Relaxed surfaces of ClAgIr2P2 (I4/mmm)

Miller indices refer to the conventional cell with roughly a = 3.9 Å, c = 15.3 Å. A slab's termination, or an adsorbate's site, needn't be the most stable one. Unless it was free, the lattice is the bulk crystal's, which may come from another functional.

A (001) slab (2 Ag, 2 Cl, 4 Ir and 4 P atoms), relaxed in r2SCAN with the first 5 atoms held:
12
Lattice="3.8997 0 0 0 3.8997 0 0 0 27.1514" pbc="T T F"
Cl 0 0 12.296
Ag 1.95 1.95 12.296
P 1.95 1.95 14.856
Ir 1.95 0 16.124
Ir 0 1.95 16.124
P 0 0 7.182
Ir 1.95 0 8.456
Ir 0 1.95 8.456
P 1.95 1.95 9.733
P 0 0 17.393
Ag 0 0 19.852
Cl 1.95 1.95 20.274

A (316) slab (10 Ag, 10 Cl, 20 Ir and 20 P atoms), relaxed in r2SCAN with the first 24 atoms held:
60
Lattice="9.8299 0 0 -3.6415 10.6669 0 0 0 24.3999" pbc="T T F"
Ag 7.509 1.346 10.534
P 1.993 3.121 10.538
Ir 4.141 4.013 10.534
Cl 0.774 6.68 10.534
Ir -2.594 9.347 10.534
P -0.446 10.239 10.531
P 9.503 0.19 11.648
Ir 1.821 1.082 11.645
Cl 8.283 3.749 11.645
Ir 4.915 6.416 11.645
P 7.063 7.308 11.641
Ag 1.547 9.082 11.645
Cl 5.962 0.818 12.755
Ir 2.594 3.485 12.755
P 4.742 4.377 12.752
Ag -0.774 6.152 12.755
P 3.541 7.926 12.759
Ir 5.689 8.818 12.755
Ir 0.274 0.554 13.865
P 2.422 1.447 13.862
Ag 6.736 3.221 13.865
P 1.22 4.995 13.869
Ir 3.368 5.888 13.865
Cl 0 8.554 13.865
Cl 7.108 1.343 6.233
P 3.145 1.197 7.187
P 0.293 8.285 7.267
Ir 5.241 1.96 7.445
Cl 1.316 4.701 7.45
Ir -1.715 7.438 7.371
Ag 4.801 10.332 7.653
P 7.729 5.401 8.262
P 6.722 8.99 8.281
Ir -0.924 9.881 8.279
Ir 5.706 4.433 8.354
Ag 2.173 7.024 8.371
Ir 3.397 1.613 9.428
P 4.326 6.02 9.382
Ir 6.439 6.931 9.424
Cl 3.06 9.539 9.358
Ag -0.128 4.347 9.507
P 5.592 2.481 9.565
P 8.653 2.086 14.835
Ag 4.543 0.22 14.892
Ir 1.018 2.954 14.972
Cl 7.544 5.695 15.042
Ir 4.164 8.303 14.975
P 6.278 9.214 15.018
Ir 8.539 0.134 16.046
Ag -1.4 8.21 16.029
Ir 1.698 5.353 16.121
P 3.882 6.244 16.119
P 2.874 9.833 16.138
Ag 5.803 4.902 16.747
Ir -0.826 2.607 16.955
Ir 2.489 7.796 17.029
Cl -0.542 10.533 16.95
P 0.481 6.949 17.133
P 1.27 3.37 17.213
Cl 7.137 3.224 18.166

A (114) slab (10 Ag, 10 Cl, 20 Ir and 20 P atoms), relaxed in r2SCAN with the first 24 atoms held:
60
Lattice="9.8299 0 0 -3.0942 10.5872 0 0 0 25.587" pbc="T T F"
Cl 4.415 1.29 10.934
Ag 3.641 3.937 10.934
Cl 2.868 6.584 10.934
Ag 2.094 9.231 10.934
P 0.874 0.256 11.675
P -0.673 5.549 11.675
Ir 8.556 1.064 12.052
Ir 7.783 3.711 12.052
Ir 7.009 6.358 12.052
Ir 6.236 9.005 12.052
P 5.635 4.52 12.43
P 4.088 9.813 12.43
Ag 2.868 0.838 13.171
Cl 2.094 3.485 13.171
Ag 1.321 6.132 13.171
Cl 0.547 8.779 13.171
P 8.384 2.45 13.912
P 6.837 7.744 13.912
Ir 7.009 0.612 14.29
Ir 6.236 3.259 14.29
Ir 5.462 5.906 14.29
Ir 4.689 8.553 14.29
P 4.861 1.421 14.667
P 3.314 6.714 14.667
Cl 3.64 5.023 7.235
Cl 2.681 8.326 7.27
P 3.948 1.154 7.53
Ir 1.957 2.048 7.741
Ir -0.344 9.916 7.74
P 0.592 0.174 7.85
Ir 1.424 4.647 7.89
P -0.674 5.552 7.898
Ir 0.603 7.449 7.893
Ag 5.911 1.733 8.912
Ag 4.416 7.013 8.864
P 1.684 3.308 9.64
P 0.098 8.712 9.647
Ir 0.251 1.495 9.795
Ir -0.471 4.183 9.804
Ir -1.246 6.813 9.806
Ir -2.088 9.46 9.793
P 7.977 2.35 10.163
P 6.419 7.602 10.158
Cl 1.417 0.343 15.357
Ag -0.881 8.409 15.352
Ag 0.579 3.046 15.461
Cl -0.13 5.727 15.559
P 6.031 4.63 16.182
P 4.476 9.918 16.174
Ir 5.446 0.196 16.48
Ir 4.72 2.758 16.498
Ir 3.861 5.435 16.564
Ir 3.076 8.08 16.565
P 2.707 3.53 16.849
Ag 7.601 6.328 16.926
P 1.07 9.053 16.874
Ag 6.46 10.519 17.472
Cl -0.653 2.374 17.683
P 3.452 6.756 18.295
Cl -2.437 8.342 18.309

A (213) slab (14 Ag, 14 Cl, 28 Ir and 28 P atoms), relaxed in r2SCAN:
84
Lattice="8.137 0 0 1.869 17.3397 0 0 0 25.9573" pbc="T T F"
Cl 6.441 7.303 6.62
P 3.721 10.904 7.267
P 6.797 16.901 7.473
Ir 5.257 15.353 7.767
Ir 4.681 6.641 7.926
Ag 8.486 7.968 8.259
Ag 9.142 16.873 8.39
Ir 4.246 9.21 8.539
Ir 3.344 0.621 8.602
P 2.718 7.539 8.685
Cl 8.11 10.527 8.765
P 5.735 13.44 8.819
P 3.484 16.391 8.775
Cl 7.3 2.108 8.858
P 4.809 4.648 8.874
Ir 4.173 11.849 9.212
Ir 3.31 3.071 9.344
Ag 7.183 4.451 9.834
Ag 8.049 13.03 9.761
Ir 3.247 5.778 10.111
Ir 4.084 14.48 10.062
Cl 7.305 6.944 10.42
P 2.431 12.892 10.429
P 1.6 4.195 10.469
Cl 8.227 15.654 10.498
P 4.008 1.308 10.65
P 4.843 10.044 10.569
Ir 3.168 8.415 10.911
Ir 4.098 17.101 10.93
Ag 7.274 9.771 11.226
Ag 6.427 1.126 11.331
Ir 3.104 11.07 11.708
Ir 2.262 2.391 11.785
P 1.476 9.452 12.098
P 4.79 15.246 12.138
P 0.606 0.811 12.184
P 3.868 6.62 12.17
Cl 7.182 12.411 12.176
Cl 6.267 3.731 12.262
Ir 3.096 13.699 12.531
Ir 2.223 5.024 12.564
Ag 6.268 6.341 12.979
Ag 7.203 15.011 12.979
Ir 2.176 7.658 13.393
Ir 3.172 16.322 13.427
Cl 6.269 8.951 13.695
Cl 5.354 0.27 13.781
P 8.668 6.062 13.787
P 3.793 11.871 13.773
P 9.615 14.776 13.819
P 2.923 3.23 13.86
Ir 1.296 1.612 14.249
Ir 2.137 10.291 14.173
Ag 6.11 11.556 14.627
Ag 5.262 2.91 14.731
Ir 1.231 4.267 15.046
Ir 2.17 12.921 15.027
P 8.528 11.374 15.308
P 7.693 2.637 15.389
Cl 5.232 5.738 15.537
P 2.799 8.487 15.488
Cl 6.178 14.368 15.459
P 3.837 17.129 15.528
Ir 1.152 6.904 15.846
Ir 2.185 15.542 15.895
Ag 5.353 8.231 16.123
Ag 6.356 16.992 16.196
Ir 1.089 9.611 16.613
Ir 0.226 0.832 16.745
P 7.727 8.034 17.084
Cl 5.236 10.573 17.1
P 8.67 16.582 17.139
Cl 4.426 2.154 17.192
P 2.784 13.63 17.182
P 1.681 5.143 17.273
Ir 8.29 3.472 17.418
Ir 9.192 12.06 17.355
Ag 5.263 13.148 17.568
Ag 4.05 4.713 17.698
Ir 7.855 6.041 18.031
Ir 9.148 14.668 18.19
P 7.609 13.12 18.484
P 0.678 1.778 18.69
Cl 6.095 5.379 19.337

A (105) slab (10 Ag, 10 Cl, 20 Ir and 20 P atoms), relaxed in r2SCAN with the first 22 atoms held:
60
Lattice="7.7995 0 0 -1.9499 12.3958 0 0 0 26.4422" pbc="T T F"
P 0 3.147 11.208
P 3.9 3.147 11.208
Ir 0 0.83 11.415
Ir 3.9 0.83 11.415
Cl 1.95 6.262 12.017
Cl 5.85 6.262 12.017
Ir 0 11.693 12.619
Ir 3.9 11.693 12.619
P 0 9.376 12.826
P 3.9 9.376 12.826
Ag 0 4.728 13.221
Ag 3.9 4.728 13.221
P 0 0.08 13.616
P 3.9 0.08 13.616
Ir 1.95 10.159 13.823
Ir 5.85 10.159 13.823
Cl 1.95 3.194 14.425
Cl 5.85 3.194 14.425
Ir 0 8.626 15.027
Ir 3.9 8.626 15.027
P 0 6.309 15.234
P 3.9 6.309 15.234
Cl 5.849 11.554 7.023
P 1.95 3.168 7.985
P 5.85 3.173 7.987
Ir 1.95 5.473 7.967
Ir 5.85 5.476 7.973
Ag -0.147 10.844 8.58
Ag 4.043 10.841 8.578
P 0.002 6.228 8.776
P 3.897 6.232 8.771
Cl 1.946 9.439 8.908
Ir 0.001 3.926 9.03
Ir 3.899 3.929 9.032
Cl 5.849 9.116 9.73
Ir 1.95 2.363 10.191
Ir 5.85 2.365 10.191
P 1.951 0.053 10.419
P 5.848 0.053 10.417
Ag 0.022 7.69 10.841
Ag 3.878 7.689 10.841
Ag -0.022 1.766 15.601
Ag 3.921 1.767 15.601
P 1.951 9.403 16.025
P 5.848 9.403 16.024
Ir 1.95 7.091 16.252
Ir 5.85 7.093 16.251
Cl 1.95 0.34 16.713
Ir -0.001 5.53 17.412
Ir 3.901 5.527 17.411
Cl 5.853 0.017 17.534
P -0.002 3.228 17.666
P 3.902 3.224 17.671
Ag 1.806 11.011 17.864
Ag 5.997 11.008 17.863
Ir 1.95 3.98 18.469
Ir 5.85 3.983 18.475
P 1.95 6.282 18.455
P 5.85 6.288 18.457
Cl 0.001 10.298 19.419

A (314) slab (9 Ag, 9 Cl, 18 Ir and 18 P atoms), relaxed in r2SCAN with the first 18 atoms held:
54
Lattice="8.137 0 0 1.869 12.1896 0 0 0 24.5752" pbc="T T F"
Ag 6.268 0.287 10.721
Cl 7.203 6.381 10.721
P 4.794 9.246 11.11
Ir 2.2 1.534 11.308
Ir 3.134 7.629 11.308
P 2.408 12.107 11.506
Cl 6.268 2.782 11.895
Ag 7.203 8.877 11.895
P 3.86 5.646 12.284
Ir 2.2 4.029 12.482
Ir 3.134 10.124 12.482
P 1.474 8.507 12.68
Ag 6.268 5.277 13.069
Cl 7.203 11.372 13.069
P 2.925 2.047 13.458
Ir 1.265 0.43 13.656
Ir 2.2 6.525 13.656
P 8.676 4.908 13.854
Cl 5.318 0.201 6.565
Cl 8.02 4.874 7.522
P 5.693 7.785 7.651
Ag 9.38 11.298 7.67
Ir 4.189 6.236 7.941
P 3.624 10.831 7.941
Ir 3.476 0.105 7.955
Ag 8.062 7.327 8.444
P 4.701 4.182 8.724
Ir 4.124 8.788 8.911
Ir 3.179 2.541 8.984
P 2.45 7.132 9.114
Cl 8.117 9.93 9.401
Ag 7.069 3.882 9.672
P 3.949 0.662 10.052
Ir 3.124 5.105 10.14
Ir 4.098 11.248 10.143
P 1.486 3.492 10.301
Cl 6.238 8.004 14.363
Ag 5.168 1.565 14.451
P 3.839 10.65 14.66
Ir 1.231 2.92 14.819
Ir 2.195 9.034 14.829
P 7.626 1.289 14.944
Cl 5.345 4.063 15.345
Ag 6.392 10.296 15.413
P 2.841 7.014 15.865
Ir 1.149 5.38 16.05
Ir 2.162 11.574 15.972
Ag 5.316 6.442 16.251
P 8.774 9.991 16.294
Cl 4.385 0.229 16.631
Ir 8.363 1.778 16.975
P 1.785 3.386 16.988
Ir 9.204 7.915 17.004
P 7.653 6.394 17.216

A (107) slab (12 Ag, 12 Cl, 24 Ir and 24 P atoms), relaxed in r2SCAN:
72
Lattice="7.7995 0 0 -1.9499 15.6494 0 0 0 25.8463" pbc="T T F"
P -0.001 8.434 7.541
P 3.901 8.434 7.548
Cl 5.89 1.445 7.708
Cl 1.895 1.462 7.706
Ir 0 10.712 7.827
Ir 3.9 10.712 7.833
Ag -0.014 3.037 8.216
Ir 1.949 9.042 8.686
Ir 5.851 9.046 8.689
P 1.949 11.365 8.705
P 5.851 11.371 8.703
Ag 3.892 0.576 9.16
Ag 0.001 0.252 9.279
P -0.002 5.025 9.487
P 3.9 5 9.461
Ir -0.001 7.329 9.604
Ir 3.9 7.327 9.612
Cl 0.041 14.237 9.933
Cl 3.878 14.224 9.95
Ir 1.954 5.63 10.585
Ir 5.844 5.631 10.587
P 1.951 7.948 10.734
P 5.848 7.949 10.735
Ag 1.95 12.533 10.935
Ag 5.852 12.546 10.931
P 3.903 1.619 11.346
P -0.003 1.605 11.354
Ir -0.001 3.934 11.537
Ir 3.9 3.94 11.532
Cl -0.002 10.941 11.923
Cl 3.898 10.933 11.929
Ir 1.949 2.224 12.453
Ir 5.85 2.226 12.464
P 1.95 4.547 12.655
P 5.848 4.548 12.657
Ag 1.954 9.189 12.923
Ag 5.845 9.192 12.924
P 1.951 13.833 13.19
P 5.849 13.834 13.191
Ir 0 0.508 13.393
Ir 3.899 0.506 13.382
Cl 0.002 7.44 13.923
Cl 3.902 7.448 13.917
Ir 0.001 14.448 14.309
Ir 3.899 14.441 14.314
P 1.953 1.127 14.493
P 5.846 1.113 14.501
Ag 1.947 5.836 14.916
Ag 5.849 5.848 14.911
P 1.951 10.432 15.111
P 5.848 10.433 15.112
Ir 1.955 12.751 15.259
Ir 5.845 12.752 15.261
Cl -0.041 4.144 15.914
Cl 3.922 4.157 15.896
Ir 0.001 11.052 16.242
Ir 3.899 11.055 16.234
P 0.002 13.356 16.36
P 3.899 13.381 16.385
Ag 1.949 2.48 16.568
Ag 5.857 2.156 16.687
P 1.948 7.01 17.144
P 5.85 7.017 17.142
Ir 1.949 9.335 17.158
Ir 5.85 9.339 17.161
Ag 0.014 15.345 17.63
Ir 0 7.669 18.019
Ir 3.899 7.669 18.014
Cl 0.055 1.27 18.141
Cl 3.859 1.286 18.138
P 0.001 9.948 18.305
P 3.898 9.948 18.298

A (112) slab (5 Ag, 5 Cl, 10 Ir and 10 P atoms), relaxed in r2SCAN:
30
Lattice="5.5151 0 0 0 8.137 0 0 0 26.5123" pbc="T T F"
P 0 4.728 7.422
Ir 1.441 3.205 8.131
Ir 4.074 3.205 8.131
Cl 2.758 7.201 8.087
Ag 0 7.122 8.219
P 0 1.516 8.842
P 2.758 3.907 9.851
Ir 1.376 2.149 10.638
Ir 4.139 2.149 10.638
Ag 2.758 6.315 10.637
Cl 0 6.277 10.731
P 2.758 0.526 11.536
P 0 2.904 12.353
Ir 1.384 1.265 13.256
Ir 4.131 1.265 13.256
Ag 0 5.334 13.256
Cl 2.758 5.334 13.256
P 0 7.763 14.159
P 2.758 2.004 14.976
Cl 0 4.39 15.781
Ir 1.376 0.381 15.874
Ir 4.139 0.381 15.874
Ag 2.758 4.352 15.875
P 2.758 6.76 16.662
P 0 1.014 17.67
Ag 0 3.546 18.293
Cl 2.758 3.466 18.425
Ir 1.441 7.462 18.381
Ir 4.074 7.462 18.381
P 0 5.94 19.091

A (101) slab (8 Ag, 8 Cl, 16 Ir and 16 P atoms), relaxed in r2SCAN:
48
Lattice="7.7995 0 0 -1.9499 7.9 0 0 0 29.5163" pbc="T T F"
Cl -0.005 0.024 7.498
Ir 5.848 3.838 8.246
Ir 1.955 3.862 8.26
P -0.004 4.93 8.347
P 3.908 4.937 8.385
Ag -0.102 7.36 9.142
Ag 4.003 7.367 9.158
P 1.948 2.069 9.698
P 5.854 2.066 9.704
Ir 0 3.311 10.045
Ir 3.903 3.299 10.051
Cl 1.946 7.059 10.667
Cl 5.855 6.94 11.12
Ir 1.95 2.774 11.924
Ir 5.851 2.78 11.926
P 0.005 4.006 12.26
P 3.896 4.01 12.26
Ag -0.002 6.471 12.911
Ag 3.905 6.476 12.912
P 1.954 1.051 13.488
P 5.846 1.052 13.483
Ir 0 2.273 13.818
Ir 3.9 2.279 13.82
Cl 1.951 6.001 14.677
Cl 5.849 5.949 14.84
Ir 1.949 1.777 15.698
Ir 5.85 1.771 15.696
P -0.004 2.999 16.029
P 3.903 2.998 16.034
Ag 0.002 5.478 16.606
Ag 3.895 5.474 16.605
P 1.945 0.044 17.257
P 5.853 0.04 17.256
Ir 0 1.276 17.592
Ir 3.898 1.27 17.59
Cl 1.945 5.01 18.397
Cl 5.853 4.891 18.849
Ir 1.95 0.739 19.471
Ir 5.847 0.751 19.465
P 0.002 1.981 19.818
P 3.895 1.983 19.813
Ag 0.102 4.59 20.374
Ag 3.797 4.583 20.358
P 3.891 7.013 21.132
P 0.004 7.02 21.169
Ir -0.005 0.188 21.257
Ir 3.901 0.211 21.27
Cl 1.955 4.026 22.018

A (113) slab (9 Ag, 9 Cl, 18 Ir and 18 P atoms), relaxed in r2SCAN with the first 22 atoms held:
54
Lattice="5.5151 0 0 2.7575 17.403 0 0 0 25.3247" pbc="T T F"
Ag 2.758 5.425 10.843
Cl 5.515 5.425 10.843
P 2.758 11.219 10.839
P 5.515 17.033 10.847
Ir 4.136 9.448 11.449
Ir 6.894 9.448 11.449
P 5.515 1.862 12.052
P 2.758 7.676 12.06
Ag 2.758 13.471 12.056
Cl 5.515 13.471 12.056
Ir 1.379 0.091 12.662
Ir 4.136 0.091 12.662
Cl 2.758 4.114 13.269
Ag 5.515 4.114 13.269
P 5.515 9.908 13.265
P 2.758 15.723 13.273
Ir 1.379 8.137 13.875
Ir 4.136 8.137 13.875
P 2.758 0.551 14.478
P 5.515 6.366 14.486
Cl 2.758 12.16 14.482
Ag 5.515 12.16 14.482
Cl 5.515 15.834 7.257
P 5.515 4.443 7.407
Ag 2.758 16.207 7.585
Ir 1.44 2.838 7.91
Ir 4.075 2.838 7.91
P 5.515 1.086 8.356
Cl 2.758 6.771 8.438
Ag 5.515 6.667 8.541
P 5.515 12.32 8.509
Ir 4.077 10.739 9.05
Ir 6.953 10.739 9.05
P 5.515 9.004 9.596
Cl 2.758 14.605 9.595
Ag 5.515 14.635 9.624
P 2.758 3.238 9.719
Ir 1.376 1.388 10.228
Ir 4.139 1.388 10.228
Ir 4.13 16.204 15.099
Ir 6.9 16.204 15.099
Ag 2.758 2.947 15.599
P 5.515 14.353 15.596
Cl 5.515 2.843 15.691
P 2.758 8.554 15.737
Ir 1.323 6.811 16.269
Ir 4.192 6.811 16.269
P 2.758 5.203 16.766
Ag 2.758 10.909 16.782
Cl 5.515 10.812 16.884
P 2.758 16.543 16.975
Ir 4.194 14.762 17.402
Ir 6.836 14.762 17.402
P 2.758 13.153 17.9
